Relaxed structures from a DFT study of the intrinsic stacking fault on (111) in a random fcc Ag0.75Mg0.25 alloy

They can include metastable forms and reference structures, such as a clean host or a free molecule. Learned potentials proposed many of the starting structures, and made any amorphous part.

The alloy (54 Ag and 18 Mg atoms), relaxed in r2SCAN:
72
Lattice="8.7623 -5.0589 0 0 10.1178 0 1.4604 0.8432 14.3569" pbc="T T T"
Ag 8.745 -1.715 1.114
Mg 4.345 0.825 1.133
Ag 2.899 3.298 1.132
Ag 5.82 3.342 1.143
Ag 7.264 5.876 1.14
Mg 1.336 0.784 1.219
Ag 7.272 0.806 1.196
Ag 8.735 3.322 1.179
Ag 1.463 5.871 1.172
Ag 4.376 5.867 1.175
Ag 2.93 8.436 1.243
Mg 5.871 -1.772 1.263
Ag 8.71 -3.363 3.535
Mg 5.899 1.709 3.533
Ag 1.455 4.2 3.512
Ag 4.367 4.173 3.547
Ag 7.281 4.186 3.521
Ag 7.28 -0.822 3.591
Ag 2.94 1.656 3.553
Mg 8.895 1.697 3.578
Ag 2.952 6.716 3.577
Ag 5.826 6.72 3.592
Ag 1.442 9.301 3.58
Mg 4.278 -0.905 3.762
Mg 1.356 2.621 5.841
Ag 7.298 2.508 5.929
Mg 4.4 2.556 5.936
Ag 5.802 5.042 5.946
Mg 8.654 4.973 5.859
Ag 7.286 -2.538 5.954
Ag 5.826 0.024 5.983
Ag 8.753 0.042 5.954
Ag 2.899 5.041 5.95
Ag 1.505 7.63 5.962
Ag 4.38 7.588 6.019
Ag 2.86 0.111 6.067
Ag 8.781 -1.671 8.324
Ag 5.833 3.354 8.319
Ag 8.81 3.391 8.325
Ag 1.471 5.941 8.341
Ag 7.308 5.9 8.313
Ag 5.884 -1.686 8.358
Mg 1.392 0.841 8.397
Mg 4.481 0.766 8.445
Ag 7.329 0.877 8.356
Ag 4.42 5.92 8.359
Ag 2.952 8.449 8.399
Mg 2.931 3.532 8.46
Mg 7.37 4.197 10.61
Ag 8.767 -3.383 10.717
Ag 7.289 -0.8 10.727
Ag 2.929 1.697 10.724
Ag 8.774 1.712 10.745
Ag 1.436 4.229 10.746
Ag 4.408 -0.836 10.802
Ag 5.856 1.718 10.78
Ag 4.471 4.246 10.755
Ag 2.947 6.702 10.755
Mg 5.836 6.836 10.767
Mg 1.606 9.209 10.852
Mg 8.7 -1.72 13.049
Ag 1.452 0.852 13.136
Mg 2.929 3.419 13.057
Mg 5.9 3.417 13.109
Ag 8.761 3.373 13.125
Ag 1.449 5.898 13.138
Ag 4.402 5.905 13.149
Ag 7.3 5.892 13.086
Ag 5.848 -1.651 13.202
Ag 7.296 0.837 13.163
Ag 4.352 0.884 13.176
Ag 2.945 8.42 13.197

The alloy (54 Ag and 18 Mg atoms), relaxed in r2SCAN:
72
Lattice="8.7615 -5.0585 0 0 10.117 0 -1.4603 0.8431 14.3558" pbc="T T T"
Ag 5.861 -3.362 1.191
Ag 4.365 -0.862 1.181
Ag 1.491 -0.823 1.181
Ag 7.257 -0.829 1.197
Ag -0.005 1.712 1.159
Mg 2.897 1.688 1.209
Ag 5.79 1.663 1.204
Ag 7.344 4.22 1.181
Ag 2.908 6.707 1.183
Ag -0.044 6.765 1.21
Mg 1.3 4.289 1.275
Mg 4.533 4.266 1.289
Mg -0.011 0.044 3.509
Ag 7.301 -2.553 3.59
Mg 2.979 -0.133 3.597
Ag 5.821 -0.046 3.619
Ag 1.471 2.482 3.56
Ag 4.334 2.483 3.61
Mg 7.22 2.45 3.581
Ag 2.903 5.006 3.582
Ag 5.882 5.028 3.627
Ag -0.034 5.065 3.606
Ag 4.385 7.514 3.575
Ag 1.434 7.569 3.57
Ag 1.462 0.829 5.946
Mg -0.011 3.379 5.862
Ag -0.002 8.44 5.91
Ag 2.94 -1.696 5.96
Ag 5.84 -1.736 5.982
Mg 4.474 0.833 6.027
Ag 7.329 0.834 6.011
Ag 2.898 3.325 6.039
Ag 5.853 3.331 5.957
Ag 1.458 5.895 5.976
Ag 4.344 5.875 5.961
Mg 7.207 5.821 6.065
Mg 4.484 4.21 8.25
Ag -0.02 1.74 8.291
Ag 1.48 9.239 8.302
Ag 4.37 -0.858 8.37
Ag 7.266 -0.841 8.353
Ag 5.821 1.683 8.391
Ag 7.328 4.197 8.385
Mg 1.338 4.298 8.361
Ag 2.933 6.703 8.379
Ag 5.828 6.722 8.41
Ag -0.008 6.768 8.371
Mg 2.839 1.598 8.479
Mg 0.132 0.064 10.58
Ag 4.38 2.594 10.744
Ag 7.344 -2.498 10.753
Ag 2.949 -0.018 10.785
Ag 5.837 0.016 10.752
Ag 1.48 2.61 10.759
Ag 7.302 2.569 10.782
Ag -0.005 5.108 10.773
Mg 2.938 5.086 10.783
Mg 5.937 5.094 10.843
Ag 1.456 7.604 10.769
Ag 4.398 7.575 10.769
Ag 7.412 -4.186 13.116
Ag 5.852 -1.67 13.134
Mg 1.573 0.897 13.116
Ag 4.391 0.857 13.142
Ag 7.277 0.862 13.156
Ag 0.026 3.424 13.191
Ag 2.92 3.438 13.206
Ag 5.803 3.401 13.17
Mg 1.442 5.901 13.162
Ag 4.403 5.937 13.159
Mg -0.115 8.443 13.189
Ag 2.884 8.415 13.156

The alloy (54 Ag and 18 Mg atoms), relaxed in r2SCAN:
72
Lattice="8.7615 -5.0585 0 0 10.117 0 0 -1.6862 14.3468" pbc="T T T"
Ag 2.929 -1.7 1.137
Ag 7.312 -4.197 1.175
Ag 5.878 -1.709 1.164
Ag 8.756 -1.709 1.169
Ag 1.485 0.809 1.196
Ag 7.328 0.847 1.196
Mg 5.932 3.441 1.213
Ag 8.756 3.388 1.183
Ag 1.459 5.89 1.195
Ag 4.369 5.877 1.176
Mg 4.465 0.728 1.301
Mg 2.826 3.347 1.297
Mg 4.444 -2.547 3.497
Mg 1.433 7.632 3.506
Ag 8.726 -5.106 3.599
Ag 7.317 -2.571 3.615
Mg 8.742 -0.116 3.582
Ag 2.925 -0.049 3.57
Ag 5.858 -0.044 3.629
Ag 1.454 2.494 3.588
Ag 4.376 2.497 3.573
Ag 7.3 2.477 3.592
Ag 5.833 5.038 3.585
Ag 2.92 5.078 3.594
Ag 2.91 -1.701 5.933
Mg 1.448 0.84 5.864
Ag 1.456 5.913 5.921
Ag 4.401 5.928 5.948
Ag 7.3 -4.26 6.001
Mg 5.929 -1.703 6.015
Ag 4.359 0.796 6.032
Ag 7.323 0.797 5.956
Ag 0.039 3.351 6.012
Ag 2.919 3.369 5.971
Ag 5.797 3.358 5.961
Mg 8.648 3.287 6.053
Mg 5.938 1.686 8.244
Ag 1.432 -0.788 8.288
Ag 2.937 6.715 8.3
Ag 5.822 -3.382 8.38
Ag 8.723 -3.367 8.368
Ag 7.272 -0.845 8.386
Mg 2.794 1.778 8.353
Ag 1.448 4.244 8.372
Ag 4.387 4.182 8.372
Ag 7.284 4.197 8.412
Ag 0.022 6.732 8.381
Mg 4.289 -0.929 8.467
Mg 1.583 7.653 10.576
Ag 4.394 -2.522 10.79
Ag 7.29 -2.505 10.758
Ag 0.034 0.024 10.753
Ag 8.758 0.037 10.769
Ag 2.936 0.088 10.754
Ag 5.827 0.069 10.75
Ag 1.456 2.578 10.773
Mg 4.385 2.557 10.789
Mg 7.385 2.567 10.839
Ag 2.913 5.08 10.761
Ag 5.842 5.052 10.763
Ag 7.299 -4.205 13.107
Ag 8.752 -1.673 13.146
Mg 2.967 -1.573 13.129
Ag 4.338 5.926 13.134
Ag 0.057 8.452 13.127
Ag 5.839 -1.662 13.162
Ag 1.47 0.877 13.164
Ag 7.263 0.864 13.151
Mg 2.9 3.392 13.173
Ag 5.832 3.404 13.15
Mg 1.341 5.926 13.163
Ag 4.375 0.888 13.266

The alloy (54 Ag and 18 Mg atoms), relaxed in r2SCAN:
72
Lattice="8.7615 -5.0585 0 0 10.117 0 1.4603 0.8431 14.3576" pbc="T T T"
Ag 5.848 -1.713 1.17
Ag 8.76 -1.663 1.161
Mg 4.466 0.774 1.236
Ag 1.518 0.857 1.153
Ag 7.299 0.852 1.16
Ag 8.788 3.399 1.165
Mg 5.968 3.464 1.207
Ag 1.476 5.914 1.151
Ag 4.39 5.886 1.184
Ag 7.364 5.932 1.174
Ag 2.95 8.443 1.187
Mg 2.839 3.371 1.304
Mg 8.734 1.625 3.47
Mg 1.459 9.292 3.477
Ag 8.805 -3.374 3.582
Ag 7.297 -0.863 3.562
Ag 2.939 1.612 3.595
Ag 5.839 1.684 3.595
Ag 1.428 4.21 3.588
Ag 4.409 4.195 3.56
Ag 7.349 4.201 3.593
Ag 2.912 6.714 3.561
Ag 5.879 6.697 3.556
Mg 4.487 -0.944 3.698
Ag 8.758 3.29 5.899
Mg 2.909 3.394 5.851
Ag 2.886 8.409 5.929
Ag 5.862 -1.737 6.003
Ag 8.756 -1.723 5.989
Ag 4.33 0.828 5.992
Mg 7.264 0.763 5.989
Ag 5.813 3.327 6.026
Ag 1.443 5.889 5.966
Ag 4.38 5.889 5.962
Ag 7.289 5.876 5.956
Mg 1.382 0.765 6.054
Mg 7.398 4.201 8.236
Ag 4.381 -0.892 8.312
Ag 2.871 1.753 8.307
Ag 1.413 4.23 8.348
Ag 8.738 -3.393 8.412
Ag 7.275 -0.861 8.4
Ag 8.707 1.671 8.357
Mg 4.252 4.298 8.355
Ag 5.847 6.688 8.397
Ag 2.892 6.758 8.365
Ag 1.461 9.253 8.371
Mg 5.732 1.596 8.477
Mg 3.03 0.063 10.572
Ag 7.289 2.586 10.738
Ag 7.301 -2.539 10.786
Ag 5.843 -0.001 10.793
Ag 8.754 0.022 10.76
Ag 1.487 2.562 10.755
Ag 4.393 2.611 10.76
Ag 2.918 5.105 10.771
Mg 5.846 5.071 10.796
Mg 8.838 5.09 10.843
Ag 1.45 7.624 10.751
Ag 4.368 7.607 10.773
Ag 8.764 -1.671 13.131
Ag 1.521 0.87 13.119
Mg 4.421 0.949 13.124
Ag 7.294 0.855 13.147
Ag 8.725 3.392 13.15
Ag 1.448 5.927 13.135
Ag 5.788 -1.663 13.158
Ag 2.936 3.424 13.164
Mg 4.38 5.922 13.182
Ag 7.306 5.937 13.166
Mg 2.804 8.459 13.157
Ag 5.843 3.416 13.259

The alloy (54 Ag and 18 Mg atoms), relaxed in r2SCAN:
72
Lattice="8.7615 -5.0585 0 0 10.117 0 -1.4603 0.8431 14.3502" pbc="T T T"
Ag 1.506 0.848 1.14
Ag 7.341 -4.195 1.167
Ag 2.933 -1.674 1.168
Ag 5.847 -1.719 1.159
Mg 4.464 0.774 1.211
Ag 7.298 0.853 1.179
Ag -0.013 3.387 1.163
Mg 5.935 3.469 1.217
Ag 1.446 5.921 1.178
Ag 4.363 5.885 1.205
Ag 0.004 8.446 1.202
Mg 2.817 3.367 1.29
Mg 1.456 -0.807 3.493
Mg 4.449 -1.007 3.601
Ag 7.269 -0.871 3.561
Ag 2.955 1.603 3.552
Ag 0.013 1.666 3.557
Ag 5.817 1.651 3.589
Ag 1.42 4.221 3.569
Ag 4.358 4.166 3.577
Ag 7.334 4.193 3.605
Mg -0.084 6.683 3.58
Ag 2.884 6.718 3.566
Ag 5.852 6.673 3.555
Mg 1.483 2.545 5.822
Ag 7.296 -2.536 5.934
Ag 2.918 -0.053 5.933
Ag 5.831 5.05 5.936
Ag 1.442 7.567 5.916
Ag 4.347 2.495 5.984
Ag 7.264 2.531 5.985
Ag 2.878 5.036 5.978
Ag -0.043 5.055 5.958
Ag 4.38 7.547 5.978
Mg -0.065 10.055 6.043
Mg 5.859 0.018 6.071
Mg 4.455 4.221 8.235
Ag 0.043 1.742 8.268
Mg 1.321 4.308 8.339
Ag 1.496 9.22 8.314
Ag 4.39 -0.9 8.379
Ag 7.277 -0.833 8.393
Mg 2.929 1.539 8.415
Ag 5.817 1.688 8.402
Ag 7.294 4.22 8.394
Ag 2.937 6.694 8.388
Ag 5.877 6.718 8.381
Ag -0.021 6.778 8.36
Mg 0.117 0.06 10.56
Ag 7.351 -2.515 10.75
Ag 1.494 2.605 10.708
Ag 4.368 2.599 10.743
Ag 2.942 -0.008 10.777
Ag 5.839 0.016 10.768
Ag 7.299 2.57 10.77
Ag 0.007 5.112 10.781
Mg 2.915 5.087 10.797
Ag 1.453 7.608 10.779
Ag 4.401 7.572 10.768
Mg 5.913 5.093 10.852
Ag 7.358 -4.197 13.123
Ag 5.85 -1.678 13.122
Ag 4.378 0.856 13.139
Ag 7.29 0.864 13.145
Mg 1.502 0.95 13.098
Ag 0.019 3.421 13.142
Ag 2.875 8.452 13.147
Ag 2.912 3.42 13.244
Ag 5.795 3.391 13.165
Mg 1.449 5.933 13.197
Ag 4.371 5.943 13.16
Mg -0.124 8.461 13.171

The alloy (54 Ag and 18 Mg atoms), relaxed in r2SCAN:
72
Lattice="8.7615 -5.0585 0 0 10.117 0 0 -1.6862 14.3632" pbc="T T T"
Ag 5.851 -1.721 1.148
Ag 1.508 0.839 1.136
Ag 7.346 -4.199 1.172
Ag 2.934 -1.684 1.164
Ag 8.757 -1.677 1.159
Mg 4.464 0.773 1.202
Ag 7.301 0.847 1.168
Mg 5.936 3.466 1.205
Ag 1.451 5.914 1.179
Ag 4.367 5.885 1.196
Ag 0 8.441 1.195
Mg 2.821 3.36 1.291
Ag 5.856 -3.436 3.547
Mg 1.455 -0.805 3.487
Mg 4.441 -0.994 3.581
Ag 7.291 -0.879 3.552
Ag 2.957 1.617 3.555
Mg 8.692 1.608 3.567
Ag 0.026 1.664 3.562
Ag 5.815 1.66 3.572
Ag 1.441 4.208 3.581
Ag 4.368 4.167 3.578
Ag 7.326 4.191 3.603
Ag 2.893 6.718 3.568
Ag 7.308 -2.562 5.924
Ag 4.393 -2.525 5.947
Ag 2.92 -0.01 5.926
Mg 1.472 2.535 5.871
Ag 5.802 5.062 5.941
Ag 1.449 7.605 5.897
Mg 8.674 -5.121 6.033
Mg 5.953 -0.003 5.966
Ag 4.372 2.502 6.026
Ag 7.305 2.507 5.952
Ag 0.022 5.046 5.968
Ag 2.915 5.049 5.968
Ag 2.925 -1.678 8.291
Ag 5.847 -1.677 8.337
Ag 8.734 -1.691 8.325
Ag 1.458 0.871 8.333
Mg 5.925 3.47 8.254
Ag 1.428 5.924 8.328
Ag 7.29 -4.182 8.368
Mg 4.336 0.75 8.374
Ag 7.27 0.879 8.389
Mg 2.815 3.49 8.394
Ag 4.361 5.917 8.362
Ag 0.008 8.428 8.362
Mg 1.553 7.62 10.597
Ag 8.758 -5.067 10.744
Ag 4.391 -2.495 10.736
Ag 5.831 5.027 10.739
Ag 0.017 5.058 10.746
Ag 7.306 -2.528 10.762
Ag 2.913 0.041 10.756
Ag 5.834 0.016 10.765
Ag 1.474 2.549 10.756
Mg 7.354 2.505 10.846
Ag 2.923 5.085 10.803
Mg 4.368 2.517 10.858
Ag 7.303 -4.218 13.128
Ag 5.841 -1.687 13.142
Ag 8.758 -1.68 13.145
Mg 2.964 -1.598 13.112
Ag 1.47 0.877 13.149
Ag 4.335 5.936 13.144
Ag 0.047 8.441 13.124
Ag 7.26 0.847 13.163
Mg 2.902 3.398 13.214
Ag 5.835 3.412 13.166
Mg 1.326 5.921 13.187
Ag 4.374 0.879 13.262

The alloy (54 Ag and 18 Mg atoms), relaxed in r2SCAN:
72
Lattice="8.7615 -5.0585 0 0 10.117 0 1.4603 0.8431 14.3482" pbc="T T T"
Ag 1.5 0.829 1.114
Ag 5.871 -1.701 1.182
Ag 8.762 -1.668 1.188
Mg 4.452 0.766 1.167
Ag 7.311 0.854 1.168
Ag 8.771 3.381 1.204
Mg 5.943 3.46 1.188
Ag 1.48 5.914 1.192
Ag 4.391 5.896 1.21
Ag 7.346 5.922 1.18
Ag 2.948 8.45 1.173
Mg 2.825 3.362 1.271
Ag 2.957 1.606 3.534
Mg 1.456 9.315 3.496
Ag 8.782 -3.405 3.556
Mg 4.449 -0.977 3.597
Ag 7.3 -0.876 3.587
Ag 5.816 1.65 3.564
Mg 8.696 1.609 3.569
Ag 1.455 4.211 3.584
Ag 4.369 4.162 3.57
Ag 7.32 4.184 3.594
Ag 2.903 6.732 3.579
Ag 5.861 6.683 3.569
Mg 1.455 2.515 5.829
Ag 7.302 -2.578 5.95
Ag 2.923 -0.026 5.942
Ag 7.311 2.489 5.934
Ag 5.799 5.034 5.946
Ag 1.453 7.597 5.917
Mg 5.937 -0.001 6.004
Ag 8.791 -0.015 5.978
Ag 4.361 2.474 6.002
Ag 2.918 5.042 5.97
Mg 8.656 4.974 6.032
Ag 4.395 7.573 5.963
Mg 5.922 3.373 8.224
Ag 8.709 -1.689 8.32
Ag 1.418 0.874 8.277
Mg 2.778 3.436 8.329
Ag 2.921 8.394 8.321
Ag 5.814 -1.7 8.352
Ag 7.288 0.844 8.363
Ag 8.77 3.366 8.376
Ag 4.375 5.845 8.386
Ag 1.441 5.92 8.353
Ag 7.27 5.883 8.385
Mg 4.294 0.747 8.456
Mg 1.551 9.338 10.64
Ag 8.754 -3.328 10.725
Ag 7.27 -0.804 10.739
Ag 2.887 1.738 10.701
Ag 5.859 1.774 10.687
Ag 1.416 4.256 10.74
Ag 4.378 -0.865 10.8
Ag 8.779 1.75 10.755
Mg 4.307 4.182 10.799
Mg 7.328 4.269 10.839
Ag 5.828 6.735 10.764
Ag 2.925 6.753 10.768
Mg 4.374 0.956 13.002
Ag 8.767 -1.649 13.133
Ag 1.456 0.847 13.099
Ag 7.306 0.882 13.112
Ag 8.775 3.39 13.131
Ag 1.505 5.929 13.148
Ag 5.843 -1.619 13.162
Ag 2.905 3.42 13.151
Ag 5.836 3.409 13.221
Mg 4.48 5.953 13.179
Ag 7.326 5.957 13.154
Mg 2.863 8.453 13.222
